Relaxed structures from a DFT study of SiCl4 adsorbed on W(110), with half a layer of O in threefold hollows (2×1)

They can include metastable forms and reference structures, such as a clean host or a free molecule. Learned potentials proposed many of the starting structures, and made any amorphous part.

A slab (Cl4O8SiW64), relaxed in r2SCAN+rVV10 with the first 32 atoms held:
77
Lattice="10.9511 0 0 -3.6504 10.3248 0 0 0 29" pbc="T T F"
W 0.913 1.291 5
W 3.65 1.291 5
W 6.388 1.291 5
W 9.126 1.291 5
W 0 3.872 5
W 2.738 3.872 5
W 5.476 3.872 5
W 8.213 3.872 5
W -0.913 6.453 5
W 1.825 6.453 5
W 4.563 6.453 5
W 7.301 6.453 5
W -1.825 9.034 5
W 0.913 9.034 5
W 3.65 9.034 5
W 6.388 9.034 5
W 0 0 7.235
W 2.738 0 7.235
W 5.476 0 7.235
W 8.213 0 7.235
W -0.913 2.581 7.235
W 1.825 2.581 7.235
W 4.563 2.581 7.235
W 7.301 2.581 7.235
W -1.825 5.162 7.235
W 0.913 5.162 7.235
W 3.65 5.162 7.235
W 6.388 5.162 7.235
W -2.738 7.744 7.235
W 0 7.744 7.235
W 2.738 7.744 7.235
W 5.476 7.744 7.235
W 0.903 1.3 9.499
W 3.633 1.302 9.461
W 6.378 1.301 9.501
W 9.108 1.302 9.462
W -0.009 3.882 9.5
W 2.72 3.884 9.461
W 5.465 3.882 9.502
W 8.195 3.883 9.462
W -0.922 6.463 9.499
W 1.807 6.465 9.46
W 4.553 6.463 9.5
W 7.283 6.465 9.461
W -1.835 9.044 9.499
W 0.894 9.046 9.46
W 3.641 9.045 9.499
W 6.37 9.047 9.461
W 5.376 0.084 11.665
W 10.851 0.082 11.664
W 1.837 2.556 11.713
W 7.316 2.556 11.717
W 4.462 2.663 11.669
W 9.937 2.663 11.665
W 0.926 5.138 11.714
W 6.407 5.138 11.716
W 3.55 5.248 11.661
W 9.027 5.246 11.664
W 0.017 7.718 11.717
W 5.491 7.72 11.717
W 2.64 7.83 11.661
W 8.116 7.827 11.664
W -0.898 10.299 11.714
W 4.576 10.301 11.719
O 1.338 0.907 12.855
O 6.806 0.908 12.86
O 0.424 3.488 12.856
O 5.903 3.494 12.856
O -0.488 6.069 12.859
O 4.991 6.072 12.854
O -1.402 8.651 12.857
O 4.071 8.65 12.858
Cl 3.563 2.285 15.145
Cl 2.465 5.403 15.154
Cl 5.602 4.758 16.005
Si 3.705 4.085 16.077
Cl 3.12 3.873 17.998

A slab (Cl4O8SiW64), relaxed in r2SCAN+rVV10 with the first 32 atoms held:
77
Lattice="10.9511 0 0 -3.6504 10.3248 0 0 0 29" pbc="T T F"
W 0.913 1.291 5
W 3.65 1.291 5
W 6.388 1.291 5
W 9.126 1.291 5
W 0 3.872 5
W 2.738 3.872 5
W 5.476 3.872 5
W 8.213 3.872 5
W -0.913 6.453 5
W 1.825 6.453 5
W 4.563 6.453 5
W 7.301 6.453 5
W -1.825 9.034 5
W 0.913 9.034 5
W 3.65 9.034 5
W 6.388 9.034 5
W 0 0 7.235
W 2.738 0 7.235
W 5.476 0 7.235
W 8.213 0 7.235
W -0.913 2.581 7.235
W 1.825 2.581 7.235
W 4.563 2.581 7.235
W 7.301 2.581 7.235
W -1.825 5.162 7.235
W 0.913 5.162 7.235
W 3.65 5.162 7.235
W 6.388 5.162 7.235
W -2.738 7.744 7.235
W 0 7.744 7.235
W 2.738 7.744 7.235
W 5.476 7.744 7.235
W 0.903 1.3 9.499
W 3.633 1.301 9.461
W 6.379 1.3 9.5
W 9.108 1.303 9.46
W -0.009 3.882 9.5
W 2.72 3.882 9.459
W 5.467 3.881 9.499
W 8.195 3.883 9.462
W -0.922 6.462 9.499
W 1.808 6.465 9.461
W 4.554 6.463 9.498
W 7.283 6.464 9.461
W -1.835 9.044 9.499
W 0.895 9.045 9.461
W 3.64 9.043 9.501
W 6.371 9.046 9.46
W 5.379 0.083 11.663
W 10.854 0.084 11.663
W 1.842 2.556 11.716
W 7.318 2.558 11.718
W 4.466 2.663 11.662
W 9.941 2.665 11.664
W 0.928 5.137 11.714
W 6.404 5.138 11.717
W 3.55 5.24 11.657
W 9.027 5.247 11.665
W 0.012 7.719 11.713
W 5.492 7.721 11.713
W 2.636 7.824 11.67
W 8.114 7.827 11.664
W -0.896 10.301 11.717
W 4.58 10.303 11.715
O 1.335 0.908 12.857
O 6.811 0.908 12.857
O 0.424 3.49 12.856
O 5.898 3.487 12.857
O -0.485 6.071 12.857
O 4.981 6.074 12.85
O -1.402 8.651 12.857
O 4.079 8.66 12.851
Cl 2.096 7.09 15.133
Cl 4.001 4.418 15.534
Cl 5.324 7.453 15.838
Si 3.681 6.318 16.148
Cl 3.234 6.316 18.119

A slab (Cl4O8SiW64), relaxed in r2SCAN+rVV10 with the first 32 atoms held:
77
Lattice="10.9511 0 0 -3.6504 10.3248 0 0 0 29" pbc="T T F"
W 0.913 1.291 5
W 3.65 1.291 5
W 6.388 1.291 5
W 9.126 1.291 5
W 0 3.872 5
W 2.738 3.872 5
W 5.476 3.872 5
W 8.213 3.872 5
W -0.913 6.453 5
W 1.825 6.453 5
W 4.563 6.453 5
W 7.301 6.453 5
W -1.825 9.034 5
W 0.913 9.034 5
W 3.65 9.034 5
W 6.388 9.034 5
W 0 0 7.235
W 2.738 0 7.235
W 5.476 0 7.235
W 8.213 0 7.235
W -0.913 2.581 7.235
W 1.825 2.581 7.235
W 4.563 2.581 7.235
W 7.301 2.581 7.235
W -1.825 5.162 7.235
W 0.913 5.162 7.235
W 3.65 5.162 7.235
W 6.388 5.162 7.235
W -2.738 7.744 7.235
W 0 7.744 7.235
W 2.738 7.744 7.235
W 5.476 7.744 7.235
W 0.903 1.3 9.5
W 3.632 1.302 9.46
W 6.379 1.301 9.498
W 9.108 1.302 9.461
W -0.01 3.882 9.5
W 2.72 3.883 9.462
W 5.465 3.881 9.501
W 8.195 3.883 9.461
W -0.922 6.462 9.499
W 1.807 6.464 9.461
W 4.553 6.463 9.498
W 7.283 6.465 9.46
W -1.835 9.044 9.499
W 0.894 9.044 9.46
W 3.641 9.044 9.499
W 6.37 9.046 9.461
W 5.376 0.079 11.658
W 10.853 0.084 11.665
W 1.839 2.556 11.717
W 7.316 2.557 11.716
W 4.46 2.66 11.668
W 9.939 2.665 11.664
W 0.929 5.138 11.718
W 6.405 5.141 11.715
W 3.551 5.246 11.662
W 9.028 5.246 11.664
W 0.016 7.718 11.717
W 5.492 7.722 11.715
W 2.64 7.826 11.664
W 8.115 7.827 11.663
W -0.898 10.299 11.712
W 4.579 10.301 11.717
O 1.34 0.908 12.858
O 6.806 0.904 12.852
O 0.421 3.488 12.857
O 5.899 3.498 12.852
O -0.491 6.07 12.857
O 4.986 6.077 12.851
O -1.402 8.652 12.856
O 4.071 8.652 12.857
Cl 4.258 1.629 15.135
Cl 7.386 2.654 15.678
Cl 4.865 4.804 15.814
Si 5.444 2.908 16.186
Cl 5.224 2.499 18.153

A slab (Cl4O8SiW64), relaxed in r2SCAN+rVV10 with the first 32 atoms held:
77
Lattice="10.9511 0 0 -3.6504 10.3248 0 0 0 29" pbc="T T F"
W 0.913 1.291 5
W 3.65 1.291 5
W 6.388 1.291 5
W 9.126 1.291 5
W 0 3.872 5
W 2.738 3.872 5
W 5.476 3.872 5
W 8.213 3.872 5
W -0.913 6.453 5
W 1.825 6.453 5
W 4.563 6.453 5
W 7.301 6.453 5
W -1.825 9.034 5
W 0.913 9.034 5
W 3.65 9.034 5
W 6.388 9.034 5
W 0 0 7.235
W 2.738 0 7.235
W 5.476 0 7.235
W 8.213 0 7.235
W -0.913 2.581 7.235
W 1.825 2.581 7.235
W 4.563 2.581 7.235
W 7.301 2.581 7.235
W -1.825 5.162 7.235
W 0.913 5.162 7.235
W 3.65 5.162 7.235
W 6.388 5.162 7.235
W -2.738 7.744 7.235
W 0 7.744 7.235
W 2.738 7.744 7.235
W 5.476 7.744 7.235
W 0.903 1.3 9.499
W 3.632 1.302 9.461
W 6.379 1.3 9.499
W 9.108 1.303 9.46
W -0.009 3.882 9.5
W 2.719 3.882 9.46
W 5.466 3.882 9.499
W 8.195 3.884 9.462
W -0.922 6.463 9.5
W 1.807 6.465 9.46
W 4.554 6.463 9.498
W 7.283 6.464 9.462
W -1.835 9.044 9.5
W 0.895 9.045 9.461
W 3.64 9.043 9.499
W 6.37 9.046 9.461
W 5.378 0.084 11.664
W 10.853 0.085 11.662
W 1.841 2.556 11.718
W 7.317 2.558 11.716
W 4.464 2.663 11.663
W 9.941 2.665 11.664
W 0.927 5.137 11.715
W 6.404 5.138 11.718
W 3.549 5.242 11.657
W 9.027 5.247 11.666
W 0.015 7.719 11.717
W 5.492 7.721 11.715
W 2.637 7.825 11.665
W 8.114 7.828 11.664
W -0.896 10.3 11.718
W 4.581 10.303 11.714
O 4.072 8.663 12.847
O 1.334 0.908 12.857
O 6.81 0.909 12.855
O 0.422 3.49 12.856
O 5.898 3.486 12.855
O -0.487 6.071 12.859
O 4.98 6.068 12.852
O -1.404 8.651 12.857
Cl 2.605 6.804 15.235
Cl 5.767 7.831 15.555
Cl 5.013 4.613 15.818
Si 4.379 6.495 16.18
Cl 4.09 6.745 18.165

A slab (Cl4O8SiW64), relaxed in r2SCAN+rVV10 with the first 32 atoms held:
77
Lattice="10.9511 0 0 -3.6504 10.3248 0 0 0 29" pbc="T T F"
W 0.913 1.291 5
W 3.65 1.291 5
W 6.388 1.291 5
W 9.126 1.291 5
W 0 3.872 5
W 2.738 3.872 5
W 5.476 3.872 5
W 8.213 3.872 5
W -0.913 6.453 5
W 1.825 6.453 5
W 4.563 6.453 5
W 7.301 6.453 5
W -1.825 9.034 5
W 0.913 9.034 5
W 3.65 9.034 5
W 6.388 9.034 5
W 0 0 7.235
W 2.738 0 7.235
W 5.476 0 7.235
W 8.213 0 7.235
W -0.913 2.581 7.235
W 1.825 2.581 7.235
W 4.563 2.581 7.235
W 7.301 2.581 7.235
W -1.825 5.162 7.235
W 0.913 5.162 7.235
W 3.65 5.162 7.235
W 6.388 5.162 7.235
W -2.738 7.744 7.235
W 0 7.744 7.235
W 2.738 7.744 7.235
W 5.476 7.744 7.235
W 1.808 6.463 9.439
W 0.907 1.305 9.5
W 3.632 1.305 9.459
W 6.377 1.304 9.495
W 9.111 1.301 9.456
W -0.006 3.879 9.496
W 2.723 3.885 9.457
W 5.469 3.884 9.501
W 8.196 3.889 9.463
W -0.928 6.467 9.5
W 4.554 6.454 9.488
W 7.275 6.467 9.476
W -1.84 9.045 9.518
W 0.899 9.044 9.454
W 3.649 9.04 9.492
W 6.379 9.046 9.488
W 3.522 5.267 11.614
W 2.66 7.824 11.647
W 8.184 0.005 11.693
W 5.361 0.089 11.653
W 10.822 0.114 11.696
W 1.837 2.541 11.708
W 7.316 2.574 11.714
W 9.942 2.639 11.664
W 4.464 2.665 11.659
W 0.938 5.122 11.706
W 6.391 5.147 11.726
W 9.013 5.27 11.669
W 0.039 7.716 11.694
W 8.152 7.768 11.719
W -0.896 10.292 11.707
W 5.459 7.743 11.759
O 6.797 0.93 12.846
O 0.41 3.481 12.85
O -0.466 6.047 12.848
O 1.384 0.927 12.87
O 5.896 3.484 12.858
O -1.299 8.644 12.864
O 4.034 8.701 12.858
O 5.018 5.973 13.173
Cl 6.915 8.652 13.674
Si 4.96 5.726 14.808
Cl 3.751 4.154 15.209
Cl 6.836 5.388 15.477
Cl 4.187 7.355 15.708

A slab (Cl4O8SiW64), relaxed in r2SCAN+rVV10 with the first 32 atoms held:
77
Lattice="10.9511 0 0 -3.6504 10.3248 0 0 0 29" pbc="T T F"
W 0.913 1.291 5
W 3.65 1.291 5
W 6.388 1.291 5
W 9.126 1.291 5
W 0 3.872 5
W 2.738 3.872 5
W 5.476 3.872 5
W 8.213 3.872 5
W -0.913 6.453 5
W 1.825 6.453 5
W 4.563 6.453 5
W 7.301 6.453 5
W -1.825 9.034 5
W 0.913 9.034 5
W 3.65 9.034 5
W 6.388 9.034 5
W 0 0 7.235
W 2.738 0 7.235
W 5.476 0 7.235
W 8.213 0 7.235
W -0.913 2.581 7.235
W 1.825 2.581 7.235
W 4.563 2.581 7.235
W 7.301 2.581 7.235
W -1.825 5.162 7.235
W 0.913 5.162 7.235
W 3.65 5.162 7.235
W 6.388 5.162 7.235
W -2.738 7.744 7.235
W 0 7.744 7.235
W 2.738 7.744 7.235
W 5.476 7.744 7.235
W 8.196 3.886 9.449
W 7.284 6.463 9.443
W 0.902 1.301 9.495
W 3.638 1.301 9.46
W 6.382 1.299 9.517
W 9.107 1.307 9.459
W -0.011 3.881 9.499
W 2.726 3.882 9.466
W 5.466 3.879 9.492
W -0.924 6.455 9.481
W 1.805 6.464 9.472
W 4.543 6.465 9.501
W -1.829 9.041 9.488
W 0.905 9.047 9.493
W 6.365 9.049 9.452
W 3.633 9.051 9.521
W 9.038 5.272 11.642
W 8.109 7.832 11.643
W 5.293 0.072 11.707
W 10.826 0.097 11.655
W 1.845 2.568 11.714
W 4.48 2.623 11.669
W 7.309 2.584 11.672
W 9.942 2.683 11.665
W 0.923 5.143 11.719
W 6.409 5.136 11.699
W 3.55 5.253 11.673
W -0.028 7.721 11.729
W 5.497 7.725 11.69
W 2.668 7.763 11.716
W -0.946 10.317 11.697
W 4.586 10.31 11.718
O 5.922 3.503 12.85
O 5.017 6.068 12.846
O -1.461 8.671 12.848
O 1.312 0.915 12.851
O 0.422 3.488 12.857
O -0.49 6.036 12.88
O 4.169 8.652 12.857
O 6.993 0.945 13.169
Cl 1.432 8.655 13.679
Si 7.05 1.201 14.799
Cl 8.26 2.787 15.157
Cl 5.175 1.575 15.449
Cl 4.153 9.92 15.752

A slab (Cl4O8SiW64), relaxed in rev-vdW-DF2 with the first 32 atoms held:
77
Lattice="10.9873 0 0 -3.6624 10.3589 0 0 0 29.0957" pbc="T T F"
W 0.916 1.295 5.017
W 3.662 1.295 5.017
W 6.409 1.295 5.017
W 9.156 1.295 5.017
W 0 3.885 5.017
W 2.747 3.885 5.017
W 5.494 3.885 5.017
W 8.24 3.885 5.017
W -0.916 6.474 5.017
W 1.831 6.474 5.017
W 4.578 6.474 5.017
W 7.325 6.474 5.017
W -1.831 9.064 5.017
W 0.916 9.064 5.017
W 3.662 9.064 5.017
W 6.409 9.064 5.017
W 0 0 7.259
W 2.747 0 7.259
W 5.494 0 7.259
W 8.24 0 7.259
W -0.916 2.59 7.259
W 1.831 2.59 7.259
W 4.578 2.59 7.259
W 7.325 2.59 7.259
W -1.831 5.179 7.259
W 0.916 5.179 7.259
W 3.662 5.179 7.259
W 6.409 5.179 7.259
W -2.747 7.77 7.259
W 0 7.77 7.259
W 2.747 7.77 7.259
W 5.494 7.77 7.259
W 0.905 1.305 9.528
W 3.644 1.308 9.489
W 6.398 1.305 9.529
W 9.137 1.308 9.49
W -0.01 3.894 9.528
W 2.728 3.898 9.489
W 5.482 3.894 9.53
W 8.222 3.897 9.489
W -0.926 6.484 9.528
W 1.812 6.488 9.488
W 4.567 6.485 9.529
W 7.306 6.488 9.489
W -1.842 9.074 9.528
W 0.897 9.077 9.489
W 3.652 9.075 9.528
W 6.39 9.078 9.49
W 5.389 0.09 11.701
W 10.882 0.089 11.701
W 1.837 2.569 11.744
W 7.334 2.569 11.747
W 4.471 2.677 11.705
W 9.966 2.679 11.702
W 0.922 5.159 11.744
W 6.421 5.161 11.745
W 3.557 5.271 11.7
W 9.052 5.27 11.701
W 0.011 7.749 11.748
W 5.503 7.751 11.748
W 2.644 7.861 11.699
W 8.138 7.86 11.7
W -0.906 10.338 11.745
W 4.586 10.34 11.75
O 1.344 0.915 12.899
O 6.832 0.915 12.903
O 0.427 3.504 12.899
O 5.924 3.511 12.897
O -0.489 6.094 12.902
O 5.01 6.097 12.897
O -1.405 8.684 12.901
O 4.086 8.683 12.902
Cl 3.731 2.188 15.224
Cl 2.566 5.303 15.257
Cl 5.743 4.715 16.076
Si 3.847 3.998 16.169
Cl 3.287 3.766 18.109

A slab (Cl4O8SiW64), relaxed in vdW-DF2 with the first 32 atoms held:
77
Lattice="11.2424 0 0 -3.7475 10.5994 0 0 0 29.7714" pbc="T T F"
W 0.937 1.325 5.133
W 3.747 1.325 5.133
W 6.558 1.325 5.133
W 9.369 1.325 5.133
W 0 3.975 5.133
W 2.811 3.975 5.133
W 5.622 3.975 5.133
W 8.431 3.975 5.133
W -0.937 6.625 5.133
W 1.873 6.625 5.133
W 4.684 6.625 5.133
W 7.495 6.625 5.133
W -1.874 9.274 5.133
W 0.937 9.274 5.133
W 3.747 9.274 5.133
W 6.558 9.274 5.133
W 0 0 7.428
W 2.811 0 7.428
W 5.622 0 7.428
W 8.431 0 7.428
W -0.937 2.65 7.428
W 1.873 2.65 7.428
W 4.684 2.65 7.428
W 7.495 2.65 7.428
W -1.874 5.299 7.428
W 0.937 5.299 7.428
W 3.747 5.299 7.428
W 6.558 5.299 7.428
W -2.811 7.95 7.428
W 0 7.95 7.428
W 2.811 7.95 7.428
W 5.622 7.95 7.428
W 3.728 1.337 9.71
W 9.349 1.338 9.713
W 2.791 3.988 9.71
W 8.413 3.987 9.712
W 1.854 6.638 9.71
W 7.476 6.638 9.711
W 0.918 9.287 9.711
W 6.539 9.288 9.712
W 0.929 1.335 9.754
W 6.55 1.335 9.754
W -0.008 3.985 9.753
W 5.612 3.984 9.753
W -0.945 6.635 9.754
W 4.676 6.635 9.753
W -1.882 9.284 9.754
W 3.739 9.285 9.754
W 5.506 0.091 11.975
W 11.126 0.091 11.976
W 1.9 2.619 12.023
W 7.524 2.619 12.027
W 4.567 2.739 11.973
W 10.189 2.74 11.977
W 0.964 5.269 12.023
W 6.589 5.27 12.025
W 3.63 5.393 11.971
W 9.253 5.391 11.976
W 0.03 7.919 12.027
W 5.651 7.92 12.027
W 2.696 8.042 11.974
W 8.317 8.041 11.975
W -0.908 10.568 12.025
W 4.713 10.569 12.029
O 1.38 0.924 13.18
O 6.994 0.923 13.182
O 0.442 3.574 13.179
O 6.061 3.576 13.176
O -0.496 6.223 13.181
O 5.127 6.224 13.177
O -1.434 8.873 13.181
O 4.185 8.872 13.181
Cl 3.94 2.238 15.764
Cl 2.71 5.363 15.772
Cl 5.981 4.849 16.397
Si 4.088 4.099 16.646
Cl 3.667 3.926 18.65

A slab (Cl4O8SiW64), relaxed in rev-vdW-DF2 with the first 32 atoms held:
77
Lattice="10.9873 0 0 -3.6624 10.3589 0 0 0 29.0957" pbc="T T F"
W 0.916 1.295 5.017
W 3.662 1.295 5.017
W 6.409 1.295 5.017
W 9.156 1.295 5.017
W 0 3.885 5.017
W 2.747 3.885 5.017
W 5.494 3.885 5.017
W 8.24 3.885 5.017
W -0.916 6.474 5.017
W 1.831 6.474 5.017
W 4.578 6.474 5.017
W 7.325 6.474 5.017
W -1.831 9.064 5.017
W 0.916 9.064 5.017
W 3.662 9.064 5.017
W 6.409 9.064 5.017
W 0 0 7.259
W 2.747 0 7.259
W 5.494 0 7.259
W 8.24 0 7.259
W -0.916 2.59 7.259
W 1.831 2.59 7.259
W 4.578 2.59 7.259
W 7.325 2.59 7.259
W -1.831 5.179 7.259
W 0.916 5.179 7.259
W 3.662 5.179 7.259
W 6.409 5.179 7.259
W -2.747 7.77 7.259
W 0 7.77 7.259
W 2.747 7.77 7.259
W 5.494 7.77 7.259
W 0.909 1.309 9.528
W 3.643 1.311 9.488
W 6.397 1.307 9.525
W 9.141 1.307 9.484
W -0.008 3.892 9.526
W 2.731 3.899 9.485
W 5.485 3.897 9.532
W 8.222 3.904 9.493
W -0.933 6.489 9.53
W 1.813 6.485 9.468
W 4.57 6.477 9.516
W 7.298 6.488 9.503
W -1.847 9.075 9.546
W 0.901 9.075 9.483
W 3.661 9.069 9.52
W 6.4 9.077 9.517
W 8.207 0.007 11.724
W 5.373 0.095 11.691
W 10.854 0.125 11.735
W 1.836 2.553 11.741
W 7.333 2.586 11.746
W 4.471 2.678 11.694
W 9.969 2.654 11.702
W 0.937 5.143 11.738
W 3.53 5.288 11.654
W 9.039 5.294 11.709
W 0.035 7.745 11.726
W 8.177 7.798 11.75
W 2.664 7.854 11.683
W -0.906 10.33 11.739
W 6.407 5.167 11.761
W 5.47 7.77 11.786
O 1.393 0.934 12.917
O 6.822 0.936 12.89
O 0.413 3.495 12.894
O 5.915 3.498 12.903
O -0.463 6.071 12.894
O -1.302 8.675 12.906
O 4.048 8.729 12.899
O 5.033 5.996 13.218
Cl 6.94 8.686 13.709
Si 4.978 5.75 14.87
Cl 3.756 4.172 15.275
Cl 6.868 5.41 15.541
Cl 4.208 7.395 15.773

A slab (Cl4O8SiW64), relaxed in vdW-DF2 with the first 32 atoms held:
77
Lattice="11.2424 0 0 -3.7475 10.5994 0 0 0 29.7714" pbc="T T F"
W 0.937 1.325 5.133
W 3.747 1.325 5.133
W 6.558 1.325 5.133
W 9.369 1.325 5.133
W 0 3.975 5.133
W 2.811 3.975 5.133
W 5.622 3.975 5.133
W 8.431 3.975 5.133
W -0.937 6.625 5.133
W 1.873 6.625 5.133
W 4.684 6.625 5.133
W 7.495 6.625 5.133
W -1.874 9.274 5.133
W 0.937 9.274 5.133
W 3.747 9.274 5.133
W 6.558 9.274 5.133
W 0 0 7.428
W 2.811 0 7.428
W 5.622 0 7.428
W 8.431 0 7.428
W -0.937 2.65 7.428
W 1.873 2.65 7.428
W 4.684 2.65 7.428
W 7.495 2.65 7.428
W -1.874 5.299 7.428
W 0.937 5.299 7.428
W 3.747 5.299 7.428
W 6.558 5.299 7.428
W -2.811 7.95 7.428
W 0 7.95 7.428
W 2.811 7.95 7.428
W 5.622 7.95 7.428
W 3.728 1.341 9.708
W 6.549 1.338 9.748
W 9.351 1.337 9.701
W 2.795 3.989 9.707
W 8.414 3.996 9.718
W 1.855 6.635 9.687
W 4.68 6.627 9.745
W 7.468 6.638 9.725
W 0.925 9.285 9.706
W 3.747 9.279 9.741
W 6.551 9.285 9.746
W 0.931 1.339 9.755
W -0.005 3.982 9.75
W 5.615 3.988 9.757
W -0.954 6.643 9.754
W -1.886 9.284 9.773
W 3.598 5.408 11.928
W 5.49 0.097 11.963
W 11.098 0.153 12.001
W 1.903 2.608 12.022
W 7.526 2.636 12.022
W 4.57 2.732 11.966
W 10.2 2.706 11.977
W 0.973 5.253 12.014
W 6.559 5.276 12.047
W 9.229 5.434 11.98
W 0.058 7.918 12.002
W 5.616 7.938 12.049
W 2.725 8.025 11.954
W 8.356 7.965 12.038
W -0.904 10.562 12.016
W 4.673 10.598 11.996
O 1.435 0.947 13.194
O 6.992 0.943 13.165
O 0.417 3.567 13.172
O 6.057 3.557 13.178
O -0.467 6.199 13.17
O -1.325 8.872 13.18
O 4.153 8.917 13.166
O 5.126 6.074 13.57
Cl 7.126 8.838 14.105
Si 5.063 5.854 15.226
Cl 3.854 4.242 15.673
Cl 6.964 5.537 15.946
Cl 4.247 7.515 16.115
